Relaxed point defects in AgTi3Cu2 (P4/nmm)

Each is one defect in a periodic cell, named by the atoms that it adds and removes. Nearby atoms may have rearranged, and its site needn't be the most stable one. Unless it was free, the lattice is the bulk crystal's, which may come from another functional.

One Cu vacancy (Ag32Cu63Ti96, net moment 0.9 μB), relaxed in r2SCAN:
191
Lattice="5.8107 5.8107 0 5.8107 -5.8107 0 0 0 -43.505" pbc="T T T"
Ag 6.537 0.726 -42.464
Ag 3.632 -2.179 -42.397
Ag 6.537 -2.215 -42.408
Ag 0.726 0.726 -42.363
Ag 3.596 0.726 -42.408
Ag 9.478 0.726 -42.408
Ag 3.632 3.632 -42.397
Ag 6.537 3.667 -42.408
Ti 5.086 -0.725 -40.426
Ti 7.988 -0.725 -40.426
Ti 5.086 2.178 -40.426
Ti 7.988 2.178 -40.426
Ti 5.126 -3.674 -40.235
Ti 2.137 -0.684 -40.235
Ti 2.137 2.137 -40.235
Ti 5.126 5.126 -40.235
Cu 3.632 -2.179 -38.715
Cu 6.537 -1.994 -38.699
Cu 3.817 0.726 -38.699
Cu 6.537 0.726 -38.664
Cu 9.257 0.726 -38.699
Cu 6.537 3.447 -38.699
Cu 3.632 3.632 -38.715
Ti 5.144 -3.691 -37.173
Ti 2.119 -0.667 -37.173
Ti 2.119 2.119 -37.173
Ti 5.144 5.144 -37.173
Ti 5.05 -0.761 -36.995
Ti 8.024 -0.761 -36.995
Ti 5.05 2.213 -36.995
Ti 8.024 2.213 -36.995
Cu 3.632 -2.179 -35.35
Cu 6.537 -2.217 -35.36
Cu 3.594 0.726 -35.36
Cu 6.537 0.726 -35.399
Cu 9.48 0.726 -35.36
Cu 3.632 3.632 -35.35
Cu 6.537 3.67 -35.36
Cu 0.726 0.726 -35.333
Ti 5.072 -3.62 -33.646
Ti 2.191 -0.738 -33.646
Ti 5.095 -0.716 -33.633
Ti 7.979 -0.716 -33.633
Ti 2.191 2.191 -33.646
Ti 5.095 2.168 -33.633
Ti 7.979 2.168 -33.633
Ti 5.072 5.072 -33.646
Ti 3.632 -2.179 -31.724
Ti 6.537 -2.182 -31.725
Ti 0.726 0.726 -31.748
Ti 3.628 0.726 -31.725
Ti 6.537 0.726 -31.704
Ti 9.446 0.726 -31.725
Ti 3.632 3.632 -31.724
Ti 6.537 3.635 -31.725
Cu 5.09 -3.637 -30.021
Cu 2.174 -0.721 -30.021
Cu 5.08 -0.731 -30.017
Cu 7.995 -0.731 -30.017
Cu 2.174 2.174 -30.021
Cu 5.08 2.184 -30.017
Cu 7.995 2.184 -30.017
Cu 5.09 5.09 -30.021
Ti 3.632 -2.179 -28.281
Ti 6.537 -2.18 -28.282
Ti 0.726 0.726 -28.276
Ti 3.631 0.726 -28.282
Ti 6.537 0.726 -28.283
Ti 9.443 0.726 -28.282
Ti 3.632 3.632 -28.281
Ti 6.537 3.632 -28.282
Cu 5.084 -3.631 -26.577
Cu 2.18 -0.727 -26.577
Cu 5.085 -0.726 -26.579
Cu 7.989 -0.726 -26.579
Cu 2.18 2.18 -26.577
Cu 5.085 2.179 -26.579
Cu 7.989 2.179 -26.579
Cu 5.084 5.084 -26.577
Ti 3.632 -2.179 -24.88
Ti 6.537 -2.178 -24.881
Ti 0.726 0.726 -24.882
Ti 3.632 0.726 -24.881
Ti 6.537 0.726 -24.88
Ti 9.442 0.726 -24.881
Ti 3.632 3.632 -24.88
Ti 6.537 3.631 -24.881
Ag 5.085 -3.632 -22.807
Ag 2.179 -0.726 -22.807
Ag 5.084 -0.726 -22.806
Ag 7.99 -0.726 -22.806
Ag 2.179 2.179 -22.807
Ag 5.084 2.179 -22.806
Ag 7.99 2.179 -22.806
Ag 5.085 5.085 -22.807
Ag 3.632 -2.179 -20.728
Ag 6.537 -2.179 -20.728
Ag 0.726 0.726 -20.728
Ag 3.632 0.726 -20.728
Ag 6.537 0.726 -20.728
Ag 9.442 0.726 -20.728
Ag 3.632 3.632 -20.728
Ag 6.537 3.632 -20.728
Ti 5.085 -3.632 -18.654
Ti 2.179 -0.726 -18.654
Ti 5.084 -0.726 -18.654
Ti 7.99 -0.726 -18.654
Ti 2.179 2.179 -18.654
Ti 5.084 2.179 -18.654
Ti 7.99 2.179 -18.654
Ti 5.085 5.085 -18.654
Cu 3.632 -2.179 -16.957
Cu 6.537 -2.179 -16.956
Cu 0.726 0.726 -16.955
Cu 3.632 0.726 -16.956
Cu 6.537 0.726 -16.956
Cu 9.443 0.726 -16.956
Cu 3.632 3.632 -16.957
Cu 6.537 3.632 -16.956
Ti 5.084 -3.631 -15.253
Ti 2.18 -0.727 -15.253
Ti 5.084 -0.727 -15.253
Ti 7.99 -0.727 -15.253
Ti 2.18 2.18 -15.253
Ti 5.084 2.179 -15.253
Ti 7.99 2.179 -15.253
Ti 5.084 5.084 -15.253
Cu 3.632 -2.179 -13.516
Cu 6.537 -2.18 -13.518
Cu 0.726 0.726 -13.521
Cu 3.631 0.726 -13.518
Cu 6.537 0.726 -13.521
Cu 9.443 0.726 -13.518
Cu 3.632 3.632 -13.516
Cu 6.537 3.633 -13.518
Ti 5.085 -3.633 -11.809
Ti 2.178 -0.725 -11.809
Ti 5.085 -0.725 -11.811
Ti 7.989 -0.725 -11.811
Ti 2.178 2.178 -11.809
Ti 5.085 2.178 -11.811
Ti 7.989 2.178 -11.811
Ti 5.085 5.085 -11.809
Ti 3.632 -2.179 -9.902
Ti 6.537 -2.177 -9.898
Ti 0.726 0.726 -9.894
Ti 3.634 0.726 -9.898
Ti 6.537 0.726 -9.895
Ti 9.44 0.726 -9.898
Ti 3.632 3.632 -9.902
Ti 6.537 3.63 -9.898
Cu 5.079 -3.626 -8.194
Cu 2.185 -0.732 -8.194
Cu 5.081 -0.73 -8.186
Cu 7.993 -0.73 -8.186
Cu 2.185 2.185 -8.194
Cu 5.081 2.183 -8.186
Cu 7.993 2.183 -8.186
Cu 5.079 5.079 -8.194
Ti 6.537 -2.185 -6.454
Ti 0.726 0.726 -6.469
Ti 3.625 0.726 -6.454
Ti 6.537 0.726 -6.463
Ti 9.449 0.726 -6.454
Ti 6.537 3.638 -6.454
Ti 3.632 -2.179 -6.445
Ti 3.632 3.632 -6.445
Cu 5.089 -0.722 -4.759
Cu 7.985 -0.722 -4.759
Cu 5.089 2.174 -4.759
Cu 7.985 2.174 -4.759
Cu 5.097 -3.644 -4.744
Cu 2.166 -0.714 -4.744
Cu 2.166 2.166 -4.744
Cu 5.097 5.097 -4.744
Ti 3.632 -2.179 -3.067
Ti 6.537 -2.168 -3.053
Ti 3.643 0.726 -3.053
Ti 6.537 0.726 -3.061
Ti 9.431 0.726 -3.053
Ti 3.632 3.632 -3.067
Ti 6.537 3.62 -3.053
Ti 0.726 0.726 -3.028
Ag 5.085 -3.632 -0.982
Ag 2.178 -0.726 -0.982
Ag 5.08 -0.731 -0.98
Ag 7.994 -0.731 -0.98
Ag 2.178 2.178 -0.982
Ag 5.08 2.184 -0.98
Ag 7.994 2.184 -0.98
Ag 5.085 5.085 -0.982
